Relaxed structures from a DFT study of an N vacancy near the interface of Si4O5N2 on Si(001)

They can include metastable forms and reference structures, such as a clean host or a free molecule. Learned potentials proposed many of the starting structures, and made any amorphous part.

A periodic cell (H12N43O108Si308, charge +1), relaxed in HSE06:
471
Lattice="11.5491 11.5491 0 -11.5491 11.5491 0 -0.5436 -0.5228 28.8671" pbc="T T T"
O -0.656 18.807 0.136
O -0.623 7.274 0.155
O -11.161 11.349 0.322
O -8.249 11.308 0.329
O 0.402 11.349 0.322
O 3.311 11.319 0.337
Si -1.239 11.403 0.521
Si 10.3 11.436 0.528
Si 2.227 3.577 0.635
Si -2.242 3.83 0.563
O 5.22 6.037 0.598
Si -6.608 11.24 0.62
Si 4.949 11.249 0.639
Si -2.243 15.368 0.594
O 5.159 17.571 0.611
Si -6.963 7.53 0.671
Si 4.606 7.531 0.671
Si 2.196 15.11 0.676
Si -6.348 14.846 0.812
Si 5.173 14.844 0.825
Si -2.064 7.44 0.993
Si 2.3 7.582 1.028
Si -2.076 18.977 1.014
Si 2.288 19.129 1.042
Si 1.855 11.347 1.134
Si -9.702 11.354 1.129
Si -1.968 13.322 1.831
Si 9.57 13.346 1.837
O -5.99 8.071 1.855
O 5.574 8.078 1.858
Si 1.811 5.522 2.029
Si -1.985 9.565 1.972
Si 9.546 9.577 1.964
Si -6.058 16.784 2.045
Si 1.802 17.07 2.05
Si -6.062 13.009 2.117
Si 5.487 13.015 2.133
Si 5.472 16.782 2.055
Si -2.16 5.51 2.22
Si -9.689 13.389 2.221
Si 1.853 13.371 2.247
Si -2.176 17.048 2.245
Si -6.011 9.663 2.294
Si 5.535 9.666 2.308
Si 1.829 9.417 2.388
Si 1.818 20.974 2.387
Si -3.965 13.268 3.259
Si 7.584 13.273 3.27
Si -0.173 1.867 3.412
Si -4.146 5.597 3.42
Si -0.137 5.555 3.426
Si -3.927 9.647 3.393
Si 7.616 9.649 3.404
Si -0.179 13.404 3.426
Si -0.143 17.11 3.442
Si -4.157 17.151 3.442
Si 3.662 5.559 3.507
Si -0.199 9.447 3.522
Si 3.656 17.109 3.525
Si -0.21 20.994 3.518
Si -7.84 13.273 3.627
Si 3.71 13.271 3.643
Si -7.857 9.564 3.745
Si 3.692 9.563 3.755
Si -4.045 7.605 4.707
Si 7.502 7.61 4.721
Si -4.047 15.188 4.744
Si 7.503 15.197 4.743
Si -0.187 7.491 4.816
Si -0.177 11.441 4.79
Si 11.368 11.449 4.778
Si -3.962 11.481 4.817
Si 7.588 11.487 4.824
Si -0.192 19.046 4.826
Si -0.161 3.704 4.864
Si 3.704 7.508 4.881
Si -7.84 15.233 4.915
Si -0.169 15.249 4.87
Si 3.705 15.232 4.927
Si 3.702 19.064 4.884
Si -7.902 11.449 5.051
Si 3.648 11.447 5.063
Si -2.137 7.528 6.137
Si -2.139 19.08 6.148
Si -2.127 3.698 6.165
Si 1.756 3.683 6.237
Si 1.741 7.529 6.19
Si -5.902 7.554 6.188
Si 5.642 7.554 6.194
Si -9.878 11.433 6.25
Si -5.886 11.425 6.22
Si -2.068 11.441 6.192
Si 5.664 11.424 6.228
Si 9.484 11.446 6.192
Si -5.902 15.218 6.221
Si -2.132 15.244 6.171
Si 1.75 15.232 6.243
Si 5.65 15.221 6.223
Si 1.74 19.082 6.194
Si 1.673 11.434 6.261
Si -2.126 5.627 7.542
Si -2.102 9.476 7.509
Si 1.714 9.472 7.537
Si 9.449 9.482 7.512
Si -2.127 17.175 7.547
Si 1.713 21.026 7.537
Si 1.726 1.779 7.61
Si -5.898 5.627 7.557
Si 1.751 5.626 7.582
Si -5.927 9.481 7.552
Si 5.621 9.482 7.558
Si -5.921 13.312 7.596
Si -2.092 13.336 7.575
Si 1.725 13.329 7.618
Si 5.63 13.315 7.599
Si 9.458 13.342 7.573
Si -5.897 17.173 7.557
Si 1.748 17.176 7.584
Si -4.012 5.631 8.949
Si -0.191 5.632 8.925
Si 3.702 5.633 8.918
Si -7.896 9.497 8.869
Si -4.007 9.489 8.909
Si -0.189 9.486 8.901
Si 3.652 9.497 8.873
Si 7.543 9.491 8.912
Si -7.868 13.299 8.919
Si -4.011 13.306 8.945
Si 3.682 13.302 8.923
Si 7.54 13.308 8.946
Si -0.193 17.181 8.929
Si 3.701 17.182 8.918
Si -0.188 21.036 8.903
Si -0.182 1.779 8.958
Si -0.184 13.329 8.962
Si -4.013 17.178 8.952
Si -0.174 -0.161 10.312
Si -4.026 3.683 10.275
Si -0.172 3.697 10.291
Si -7.888 7.598 10.252
Si -4.016 7.583 10.28
Si -0.172 7.589 10.269
Si 3.663 7.598 10.255
Si 7.534 7.583 10.281
Si -7.888 11.38 10.284
Si -4.023 11.388 10.321
Si -0.173 11.387 10.311
Si 3.662 11.381 10.286
Si 7.527 11.39 10.323
Si -7.862 15.225 10.258
Si -4.024 15.23 10.276
Si -0.173 15.246 10.296
Si 3.686 15.227 10.262
Si -0.174 19.138 10.271
Si -2.109 3.647 11.612
Si 1.773 3.66 11.63
Si -2.084 7.611 11.624
Si -5.967 7.662 11.606
Si 5.585 7.663 11.608
Si -5.948 15.232 11.625
Si -2.11 15.196 11.618
Si 1.772 15.21 11.635
Si 5.599 15.235 11.627
Si -2.086 19.158 11.628
Si 1.747 7.564 11.65
Si -9.786 11.378 11.684
Si -5.982 11.389 11.661
Si -2.091 11.396 11.682
Si 1.764 11.381 11.685
Si 5.568 11.39 11.664
Si 9.458 11.394 11.684
Si 1.747 19.11 11.65
Si -2.065 5.618 12.832
Si -6.015 5.696 12.843
Si 5.541 5.695 12.838
Si -2.065 17.167 12.841
Si -2.104 1.765 13.05
Si 1.756 5.59 12.953
Si -5.984 13.309 13.014
Si 5.564 13.311 13.016
Si 1.755 17.14 12.96
Si 1.748 1.757 13.051
Si -9.75 9.461 13.077
Si -5.935 9.523 13.109
Si -2.099 9.497 13.073
Si 1.801 9.465 13.077
Si 5.617 9.525 13.113
Si 9.446 9.494 13.077
Si -2.106 13.312 13.055
Si 1.746 13.307 13.057
Si -4.032 5.778 14.025
Si -4.033 17.325 14.034
Si -0.211 5.445 14.24
Si 3.695 5.673 14.293
Si -0.212 16.994 14.25
Si 3.691 17.223 14.307
Si -0.182 1.716 14.429
Si -0.152 9.425 14.398
Si -4.069 13.274 14.38
Si -0.184 13.263 14.437
Si 7.482 13.278 14.375
Si -7.877 13.362 14.429
Si 3.671 13.366 14.434
Si -0.154 20.967 14.398
Si -7.84 9.457 14.522
Si 3.711 9.463 14.523
Si -3.993 9.626 14.509
Si 7.555 9.623 14.52
Si -4.223 3.867 15.272
Si -4.222 15.412 15.28
Si -0.123 7.367 15.523
Si -0.123 18.913 15.539
Si -4.018 7.544 15.574
Si -4.018 19.087 15.59
Si 3.601 3.811 15.732
Si 3.598 15.359 15.746
Si -0.27 3.62 15.822
Si -11.738 11.32 15.795
Si -0.189 11.322 15.809
Si -7.822 11.448 15.808
Si 3.727 11.454 15.815
Si -0.271 15.167 15.832
Si -7.815 7.471 15.87
Si 3.734 7.468 15.855
Si -3.938 11.532 16.056
Si 7.612 11.542 16.056
Si -2.489 3.866 16.737
Si -2.065 7.081 16.763
Si -2.491 15.403 16.751
Si -5.937 15.989 16.784
Si 5.615 16.002 16.778
Si -2.064 18.614 16.78
Si -5.765 6.8 16.935
Si 5.769 6.792 16.935
Si 1.69 6.88 16.917
Si 1.69 18.417 16.932
Si -9.809 11.738 17.012
Si 1.74 11.751 17.022
H -9.827 13.237 17.012
H 1.724 13.251 17.017
Si 1.695 4.375 17.05
Si 1.692 15.921 17.069
Si -5.986 11.496 17.311
Si 5.566 11.527 17.314
N -2.257 5.43 17.407
N -2.263 16.964 17.436
Si -1.879 11.514 17.474
Si 9.675 11.514 17.459
O -3.262 2.762 17.758
O -3.265 14.297 17.768
O 1.398 7.845 18.222
O -6.219 10.103 18.21
O 5.35 10.137 18.221
O -5.525 15.487 18.328
O 6.031 15.514 18.324
O 1.382 19.335 18.266
N -1.788 7.638 18.4
O 9.485 10.226 18.431
N -5.912 12.881 18.426
N 5.631 12.914 18.426
N -1.799 19.173 18.421
O -1.317 1.113 18.525
O 1.974 3.71 18.534
O -5.255 6.975 18.49
O 6.246 6.978 18.504
O -2.083 10.235 18.45
O -1.322 12.664 18.543
Si -4.665 14.137 18.596
Si 6.888 14.163 18.591
O 1.944 15.294 18.576
Si -1.849 6.015 18.939
Si -1.884 17.558 18.969
Si -9.717 11.494 19.348
Si -2.167 8.94 19.411
Si 1.833 11.515 19.359
Si -2.167 20.495 19.405
O -0.418 5.459 19.456
O -8.153 8.658 19.603
O 3.415 8.69 19.58
Si -7.141 9.931 19.561
Si 4.417 9.968 19.561
N -8.006 11.438 19.616
N 3.547 11.47 19.62
O -0.484 16.996 19.55
Si 1.81 8.384 19.681
Si 1.789 19.907 19.712
Si -7.024 12.86 19.783
Si 4.523 12.897 19.789
N 1.038 1.488 19.936
Si -4.408 7.063 19.872
Si -4.446 18.646 19.869
Si -0.687 1.322 20.023
Si 1.915 3.041 20.012
N -3.752 8.667 20.009
N 7.786 8.689 19.984
N -10.379 9.985 20.041
N 1.183 10.001 20.047
Si -0.695 12.869 20.043
N 1.028 13.052 19.957
Si 1.894 14.609 20.048
N -3.06 5.932 20.119
O -4.161 13.862 20.103
O 7.391 13.89 20.095
N -3.121 17.489 20.138
N -8.075 14.069 20.557
N 3.46 14.093 20.58
O 1.358 7.112 20.672
O -1.177 9.032 20.746
O 1.296 18.662 20.734
Si 0.448 5.712 20.807
O -6.143 9.702 20.809
O 5.409 9.731 20.818
O -4.003 11.242 20.814
O 7.547 11.274 20.795
O -1.195 20.587 20.754
O -1.406 2.493 20.889
H -5.406 6.834 20.921
O -0.944 11.544 20.921
O 10.604 11.546 20.902
O -1.422 14.036 20.921
Si 0.394 17.259 20.892
O 1.325 4.303 20.955
H 6.134 6.902 20.951
Si 7.014 9.772 21.041
O 1.279 15.851 21.015
Si -4.542 9.737 21.066
Si -0.103 10.193 21.175
Si -4.521 12.726 21.224
Si 7.035 12.762 21.22
Si -0.109 21.747 21.168
N -6.198 12.701 21.331
N 5.357 12.737 21.334
Si -2.528 5.653 21.723
Si -2.591 17.174 21.722
N -0.793 5.883 22.024
H -8.67 12.083 22.086
H 2.897 12.082 22.09
Si -7.681 13.163 22.058
Si 3.871 13.176 22.073
N -0.894 17.419 22.104
O -2.906 4.163 22.215
Si -2.297 2.675 22.253
Si -2.32 14.198 22.278
O -2.944 15.693 22.272
O 7.983 13.22 22.443
O -3.582 13.194 22.457
O -3.449 6.692 22.555
O -4.243 9.262 22.599
O 7.362 9.278 22.564
O -11.008 10.377 22.658
O 0.535 10.367 22.671
O -3.473 18.181 22.652
O 5.645 7.5 23.35
Si -4.322 7.81 23.311
Si 7.227 7.852 23.298
O -5.907 7.416 23.362
O -1.384 2.438 23.556
O -7.583 13.596 23.628
O 3.955 13.594 23.649
O -1.418 13.997 23.599
H 1.284 4.766 23.713
Si -0.588 6.168 23.714
H 0.924 16.17 23.734
Si -0.808 17.718 23.818
O -0.744 7.749 24.08
Si -10.535 10.906 24.142
O -0.803 19.323 24.117
Si 1.009 10.885 24.157
H -4.471 4.38 24.334
N 0.86 5.465 24.306
O -8.315 8.074 24.318
N 0.635 16.927 24.339
O -1.901 5.542 24.448
O 3.26 8.056 24.372
O -9.038 11.509 24.367
O 2.509 11.492 24.362
H -4.231 15.859 24.354
O 0.04 0.545 24.617
O 0.051 12.101 24.625
Si -6.833 7.503 24.681
Si 4.752 7.512 24.696
Si -1.06 1.675 24.934
N -3.722 7.745 24.916
Si -7.946 12.601 24.9
Si 3.583 12.588 24.91
N -3.694 19.334 24.897
Si -1.074 13.197 24.96
N 0.9 9.478 25.126
N -4.219 16.488 25.146
Si -2.985 17.703 25.09
N 0.89 21.04 25.104
N -4.435 4.951 25.166
O 4.768 5.997 25.313
Si -3.162 6.088 25.309
O -6.943 6.025 25.376
Si -0.625 8.748 25.354
O -6.631 11.805 25.408
O 4.902 11.801 25.428
Si -0.634 20.354 25.361
Si -9.355 8.477 25.508
O -1.745 9.903 25.465
O 9.792 9.942 25.489
Si 2.213 8.489 25.556
O -2.34 12.449 25.628
O 9.213 12.494 25.617
N -6.178 8.612 25.82
N 5.413 8.608 25.847
Si 1.305 17.053 25.919
O -0.523 2.779 25.969
Si 1.357 5.544 25.956
Si -4.496 8.82 26.035
Si 7.086 8.861 26.018
N -4.276 10.539 26.034
N 7.276 10.575 26.04
O -0.575 14.323 26.005
O -8.459 13.533 26.116
O 3.04 13.498 26.132
Si -5.663 16.657 26.1
O 1.748 18.588 26.117
Si -5.807 5.146 26.165
O 1.821 7.067 26.223
Si -2.648 10.993 26.27
Si 8.898 11.056 26.278
O 2.527 4.498 26.359
O 2.439 15.992 26.351
Si -5.627 11.447 26.649
O -0.638 7.902 26.724
O -8.609 9.305 26.66
O 2.982 9.352 26.672
Si 5.916 11.473 26.665
O -0.666 19.498 26.741
N -6.369 15.231 26.757
N 5.089 15.233 26.796
O -2.583 17.797 26.836
N -2.664 6.161 26.93
N 0.018 5.242 27.002
Si 3.397 14.84 27.003
Si -8.089 14.874 26.982
N -0.02 16.79 27.002
Si -7.104 9.077 27.175
Si 4.474 9.09 27.194
Si -0.388 3.605 27.343
O -5.073 12.823 27.304
O 6.457 12.855 27.306
O -5.237 6.021 27.418
Si -1.075 6.501 27.419
Si -0.419 15.148 27.376
O -5.1 17.54 27.357
Si -0.992 18.093 27.434
O -4.099 8.369 27.548
O 7.575 8.375 27.503
Si -3.906 6.789 27.939
N -6.472 10.524 27.871
N 5.111 10.528 27.898
O -2.326 10.998 27.86
O 9.21 11.048 27.868
Si -5.455 14.281 27.926
Si 6.063 14.311 27.936
Si -3.869 18.37 27.926
O 0.732 2.839 28.204
O -7.167 7.878 28.236
O 4.437 7.866 28.23
O -1.665 3.568 28.299
O 0.679 14.382 28.25
O -1.696 15.229 28.322
O -4.125 3.424 28.497
H 1.24 7.293 28.538
O -4.103 14.948 28.498
H 1.22 18.816 28.544
N -8.331 14.583 28.696
N 3.171 14.556 28.718

A periodic cell (H12N43O108Si308, net moment 1 μB), relaxed in HSE06:
471
Lattice="11.5491 11.5491 0 -11.5491 11.5491 0 -0.5436 -0.5228 28.8671" pbc="T T T"
O -0.635 7.276 0.165
O 0.4 11.35 0.328
O 3.307 11.323 0.35
O -11.152 11.353 0.334
O -0.442 18.896 0.276
O -8.243 11.32 0.353
Si -1.241 11.411 0.526
Si 10.304 11.421 0.53
Si -2.254 3.83 0.57
O 5.164 6.017 0.605
Si -6.603 11.243 0.64
Si 4.946 11.241 0.65
Si -2.246 15.375 0.586
O 5.169 17.572 0.624
Si 2.187 3.568 0.67
Si -6.948 7.534 0.697
Si 4.6 7.527 0.671
Si 2.173 15.119 0.692
Si -6.391 14.827 0.839
Si 5.146 14.832 0.837
Si -2.022 18.987 0.898
Si -2.075 7.444 1.004
Si 2.295 7.586 1.03
Si -9.7 11.352 1.145
Si 1.851 11.35 1.144
Si 2.303 19.131 1.051
Si -1.959 13.332 1.833
Si 9.57 13.34 1.834
O -5.944 8.074 1.858
O 5.542 8.058 1.884
Si 9.549 9.551 1.934
Si 1.805 5.53 2.044
Si -1.987 9.572 1.978
Si -6.073 16.778 2.046
Si -6.065 13.002 2.146
Si 5.482 13.006 2.146
Si 5.468 16.772 2.062
Si 1.804 17.08 2.06
Si -2.16 5.511 2.227
Si -9.702 13.38 2.249
Si -2.16 17.09 2.195
Si -6.002 9.662 2.305
Si 5.532 9.652 2.312
Si 1.849 13.373 2.259
Si 1.826 9.418 2.395
Si 1.818 20.969 2.394
Si -3.957 13.274 3.264
Si 7.585 13.272 3.27
Si -0.187 1.86 3.426
Si -4.148 5.592 3.425
Si -0.141 5.559 3.437
Si 7.627 9.643 3.382
Si -3.922 9.653 3.405
Si -0.182 13.404 3.436
Si -0.153 17.114 3.43
Si -4.141 17.153 3.406
Si 3.659 5.559 3.518
Si -0.202 9.449 3.528
Si 3.655 17.108 3.532
Si -0.222 20.996 3.505
Si -7.846 13.268 3.647
Si -7.856 9.56 3.747
Si 3.706 13.268 3.652
Si 3.69 9.564 3.76
Si -4.046 7.604 4.709
Si 7.504 7.606 4.701
Si -4.039 15.203 4.732
Si 7.504 15.193 4.747
Si -0.19 7.494 4.824
Si -0.179 11.442 4.797
Si 11.364 11.44 4.781
Si -3.958 11.489 4.824
Si 7.588 11.475 4.814
Si -0.195 19.049 4.815
Si -0.165 3.704 4.87
Si 3.702 7.509 4.886
Si -7.843 15.233 4.924
Si 3.706 15.231 4.933
Si -0.169 15.259 4.866
Si 3.702 19.063 4.888
Si -7.903 11.441 5.062
Si 3.646 11.445 5.07
Si -2.14 7.529 6.142
Si -2.141 19.08 6.138
Si -2.129 3.698 6.17
Si 1.753 3.682 6.243
Si 1.739 7.53 6.195
Si -5.902 7.555 6.19
Si 5.648 7.554 6.186
Si -5.885 11.426 6.224
Si -2.067 11.443 6.199
Si 5.668 11.421 6.224
Si 9.48 11.441 6.191
Si -5.894 15.223 6.215
Si -2.13 15.249 6.168
Si 1.748 15.233 6.244
Si 5.651 15.219 6.227
Si 1.734 19.083 6.19
Si -9.882 11.43 6.254
Si 1.671 11.433 6.266
Si -2.126 5.628 7.545
Si -2.103 9.477 7.512
Si 1.713 9.472 7.541
Si 9.446 9.478 7.509
Si -2.127 17.179 7.542
Si 1.711 21.023 7.537
Si 1.726 1.777 7.612
Si -5.897 5.627 7.558
Si 1.75 5.626 7.585
Si -5.925 9.482 7.554
Si 5.624 9.479 7.554
Si -5.917 13.318 7.593
Si -2.091 13.342 7.575
Si 1.725 13.331 7.619
Si 5.632 13.311 7.597
Si 9.458 13.338 7.573
Si -5.895 17.175 7.554
Si 1.747 17.179 7.581
Si -0.192 5.632 8.927
Si 3.704 5.633 8.916
Si -7.896 9.497 8.868
Si -4.007 9.49 8.912
Si -0.189 9.486 8.903
Si 3.655 9.495 8.871
Si 7.543 9.489 8.911
Si -7.866 13.302 8.917
Si -4.01 13.308 8.944
Si 3.683 13.301 8.921
Si 7.541 13.306 8.945
Si -4.012 17.18 8.95
Si -0.193 17.183 8.925
Si 3.701 17.184 8.916
Si -0.191 21.035 8.901
Si -0.182 1.778 8.958
Si -4.012 5.631 8.951
Si -0.184 13.33 8.962
Si -0.173 -0.161 10.31
Si -4.024 3.682 10.273
Si -0.171 3.696 10.291
Si -7.887 7.599 10.252
Si -4.015 7.584 10.281
Si -0.172 7.589 10.271
Si 3.664 7.597 10.254
Si 7.534 7.583 10.28
Si -7.886 11.382 10.281
Si -4.022 11.39 10.321
Si -0.173 11.388 10.311
Si 3.663 11.381 10.283
Si 7.528 11.388 10.321
Si -7.861 15.226 10.258
Si -4.024 15.232 10.274
Si -0.173 15.249 10.292
Si 3.688 15.227 10.257
Si -0.173 19.139 10.27
Si -2.108 3.646 11.611
Si 1.775 3.661 11.629
Si -2.084 7.611 11.626
Si 1.749 7.563 11.65
Si -5.965 7.664 11.606
Si 5.585 7.663 11.607
Si -5.948 15.234 11.624
Si -2.109 15.197 11.614
Si 1.773 15.212 11.629
Si 5.601 15.236 11.623
Si 1.748 19.113 11.648
Si -2.084 19.159 11.626
Si -9.784 11.38 11.681
Si -5.981 11.39 11.66
Si -2.09 11.396 11.681
Si 1.765 11.379 11.682
Si 5.568 11.39 11.661
Si 9.46 11.395 11.681
Si -2.064 5.617 12.832
Si -6.01 5.697 12.838
Si 5.54 5.696 12.839
Si -2.063 17.166 12.836
Si -2.102 1.765 13.049
Si 1.758 5.591 12.955
Si -5.983 13.31 13.013
Si 1.746 13.309 13.049
Si 5.566 13.312 13.011
Si 1.759 17.141 12.954
Si 1.749 1.759 13.051
Si -9.746 9.464 13.074
Si -5.932 9.526 13.109
Si -2.1 9.497 13.073
Si 1.802 9.464 13.076
Si 5.617 9.525 13.11
Si 9.449 9.496 13.073
Si -2.104 13.314 13.051
Si -4.031 5.779 14.024
Si -4.03 17.326 14.028
Si -0.211 5.442 14.24
Si -0.208 16.992 14.242
Si 3.696 5.675 14.297
Si 3.696 17.226 14.298
Si -0.18 1.716 14.431
Si -0.153 9.423 14.396
Si -4.066 13.276 14.376
Si -0.182 13.262 14.432
Si 7.484 13.28 14.372
Si -7.876 13.364 14.429
Si 3.671 13.37 14.423
Si -0.15 20.971 14.394
Si -7.837 9.461 14.521
Si 3.712 9.462 14.521
Si -3.993 9.628 14.511
Si 7.557 9.626 14.512
Si -4.22 3.867 15.271
Si -4.22 15.413 15.274
Si -0.125 7.364 15.522
Si -0.118 18.914 15.524
Si -4.016 7.544 15.574
Si -4.014 19.091 15.579
Si 3.604 3.812 15.734
Si 3.602 15.363 15.734
Si -0.268 3.62 15.824
Si -11.734 11.322 15.797
Si -0.191 11.321 15.803
Si -7.82 11.452 15.81
Si 3.724 11.46 15.801
Si -0.266 15.167 15.825
Si -7.809 7.472 15.863
Si 3.737 7.47 15.861
Si 7.617 11.543 16.049
Si -3.934 11.54 16.055
Si -2.488 3.865 16.74
Si -2.486 15.407 16.74
Si -2.065 7.079 16.768
Si -5.931 15.992 16.78
Si 5.617 16 16.775
Si -2.058 18.621 16.765
Si -5.763 6.8 16.935
Si 5.782 6.792 16.931
Si 1.688 6.875 16.915
Si 1.694 18.424 16.921
Si -9.807 11.738 17.016
Si 1.739 11.746 17.011
H -9.825 13.238 17.014
H 1.719 13.246 17.008
Si 1.698 4.372 17.055
Si 1.698 15.922 17.058
Si -5.982 11.512 17.31
Si 5.566 11.527 17.294
N -2.262 5.429 17.413
N -2.252 16.971 17.411
Si -1.876 11.515 17.474
Si 9.679 11.514 17.463
O -3.261 2.758 17.757
O -3.259 14.303 17.761
O 1.373 7.834 18.219
O -6.202 10.118 18.207
O 5.336 10.125 18.176
O 1.391 19.374 18.233
O -5.516 15.496 18.325
O 6.029 15.505 18.319
N -1.795 7.637 18.405
O -2.083 10.233 18.447
O 9.488 10.225 18.429
N -5.911 12.895 18.425
N 5.637 12.902 18.419
N -1.778 19.177 18.401
O -1.315 1.109 18.534
O 1.975 3.712 18.541
O -5.253 6.98 18.49
O 6.283 6.967 18.489
O -1.317 12.66 18.543
O 1.972 15.269 18.549
Si -4.657 14.145 18.595
Si 6.888 14.155 18.588
Si -1.859 6.015 18.947
Si -1.853 17.557 18.945
Si 1.832 11.508 19.348
Si -2.168 8.942 19.414
Si -9.711 11.499 19.355
Si -2.156 20.488 19.399
O -0.431 5.456 19.466
O 3.404 8.678 19.541
Si 4.407 9.954 19.519
O -0.434 16.997 19.485
O -8.136 8.671 19.574
Si -7.129 9.946 19.552
N -7.997 11.451 19.61
N 3.546 11.459 19.596
Si 1.8 8.377 19.672
Si 1.808 19.919 19.689
Si -7.019 12.874 19.789
Si 4.529 12.878 19.784
N 1.04 1.49 19.94
Si -4.414 7.073 19.877
N 1.036 13.045 19.944
Si -4.411 18.622 19.863
Si -0.684 1.314 20.033
Si 1.914 3.044 20.021
N -3.753 8.676 20.014
N 7.798 8.678 19.973
N -10.362 9.989 20.049
N 1.183 9.995 20.04
Si -0.687 12.868 20.043
Si 1.913 14.597 20.027
N -3.07 5.938 20.127
O -4.152 13.862 20.096
O 7.387 13.885 20.093
N -3.072 17.48 20.118
N -8.078 14.072 20.57
N 3.472 14.076 20.57
O 1.349 7.11 20.671
O -1.175 9.032 20.746
O 1.343 18.656 20.688
O -1.178 20.579 20.741
Si 0.436 5.713 20.817
O -6.142 9.715 20.808
O 5.401 9.72 20.765
O -3.997 11.249 20.833
O 7.546 11.264 20.769
Si 0.431 17.258 20.836
O -1.406 2.484 20.897
H -5.419 6.85 20.919
H 6.142 6.866 20.919
O -0.932 11.541 20.921
O 10.618 11.538 20.913
O -1.409 14.035 20.916
O 1.314 4.303 20.961
Si 7.002 9.761 21.012
O 1.314 15.851 20.976
Si -4.542 9.745 21.075
Si -0.095 10.189 21.178
Si -4.512 12.74 21.233
Si 7.038 12.746 21.212
Si -0.097 21.735 21.18
N -6.191 12.716 21.336
N 5.359 12.714 21.329
Si -2.544 5.654 21.734
Si -2.546 17.2 21.723
N -0.808 5.888 22.033
H -8.654 12.061 22.084
H 2.9 12.067 22.084
Si -7.68 13.156 22.07
Si 3.876 13.159 22.068
N -0.819 17.43 22.052
O -2.916 4.156 22.21
O -2.91 15.712 22.237
Si -2.302 2.669 22.258
Si -2.303 14.22 22.279
O 7.985 13.205 22.436
O 7.277 9.278 22.54
O -3.574 13.22 22.456
O -3.475 18.236 22.546
O -3.482 6.683 22.562
O -4.256 9.257 22.604
O -11.008 10.349 22.675
O 0.552 10.351 22.669
Si -4.349 7.808 23.321
Si 7.203 7.837 23.262
O -5.938 7.43 23.381
O 5.628 7.421 23.383
O -1.396 2.447 23.567
O -7.603 13.579 23.643
O 3.959 13.585 23.641
O -1.398 13.986 23.589
H 1.223 4.714 23.744
Si -0.6 6.169 23.725
H 1.212 16.294 23.739
Si -0.621 17.748 23.742
O -0.748 19.344 24.041
O -0.748 7.749 24.097
Si -10.553 10.883 24.167
Si 1.015 10.879 24.16
N 0.843 5.457 24.314
H -4.47 15.961 24.291
N 0.819 17.019 24.323
H -4.484 4.374 24.357
O -1.923 5.546 24.448
O -8.347 8.074 24.372
O 3.261 8.076 24.385
O -9.05 11.485 24.378
O 2.511 11.495 24.369
O 0.036 0.549 24.603
O 0.045 12.083 24.612
O -1.907 17.174 24.573
Si -6.858 7.511 24.709
Si 4.745 7.512 24.737
N -3.705 19.39 24.831
Si -1.061 1.674 24.94
N -3.741 7.748 24.922
Si -7.968 12.582 24.917
Si 3.58 12.597 24.918
Si -1.061 13.198 24.955
N 0.901 9.478 25.138
N -4.428 16.511 25.137
N -4.449 4.954 25.182
N 0.857 21.04 25.159
Si -3.178 6.094 25.318
Si -3.241 17.739 25.322
Si -0.677 20.314 25.342
O -6.953 6.029 25.395
Si -0.626 8.753 25.369
O -6.646 11.796 25.423
O 4.665 6.056 25.477
O -1.752 9.902 25.473
O 9.78 9.941 25.463
O 4.896 11.82 25.452
Si -9.379 8.496 25.57
Si 2.214 8.486 25.572
O -2.33 12.454 25.63
O 9.216 12.494 25.624
N -6.187 8.62 25.839
N 5.423 8.63 25.858
O -0.511 2.776 25.973
Si 1.338 5.536 25.966
Si -4.505 8.829 26.044
Si 7.106 8.868 26.009
N -4.28 10.548 26.04
O -0.521 14.301 25.998
Si 1.304 17.096 25.971
N 7.275 10.588 26.061
O -8.493 13.508 26.134
O 3.026 13.527 26.121
Si -5.819 5.15 26.184
O 1.802 7.061 26.22
Si -5.748 16.679 26.213
O 1.734 18.63 26.233
Si -2.649 11.003 26.273
Si 8.904 11.048 26.279
O 2.475 4.463 26.383
O 2.435 16.027 26.412
O -0.644 7.909 26.74
O -8.607 9.349 26.688
O 2.982 9.338 26.696
Si -5.634 11.453 26.661
Si 5.918 11.478 26.682
O -0.795 19.415 26.685
N -6.438 15.226 26.823
N 5.078 15.239 26.817
N -2.676 6.172 26.938
N -0.005 5.243 27.011
Si -8.138 14.846 27.016
Si 3.383 14.853 27.02
N -0.044 16.792 27.017
Si -7.107 9.088 27.199
Si 4.485 9.088 27.206
Si -0.413 3.605 27.35
O -5.091 12.833 27.308
O 6.454 12.863 27.328
O -5.246 6.031 27.431
Si -1.087 6.507 27.43
O 7.69 8.314 27.425
Si -0.435 15.152 27.361
O -5.041 17.46 27.475
Si -1.071 18.064 27.542
O -4.103 8.38 27.557
Si -3.597 18.241 27.638
Si -3.915 6.799 27.949
N -6.463 10.529 27.894
N 5.11 10.532 27.913
O -2.328 11.004 27.866
O 9.236 11.05 27.865
Si -5.498 14.273 27.961
Si 6.043 14.312 27.958
O 0.677 2.84 28.249
O 4.444 7.868 28.243
O -1.769 15.202 28.238
O -1.719 3.567 28.265
O -7.172 7.884 28.254
O 0.623 14.393 28.298
O -4.162 3.437 28.546
H 1.215 7.295 28.548
H 1.318 18.825 28.531
O -4.156 14.916 28.571
N -8.381 14.547 28.728
N 3.147 14.545 28.73
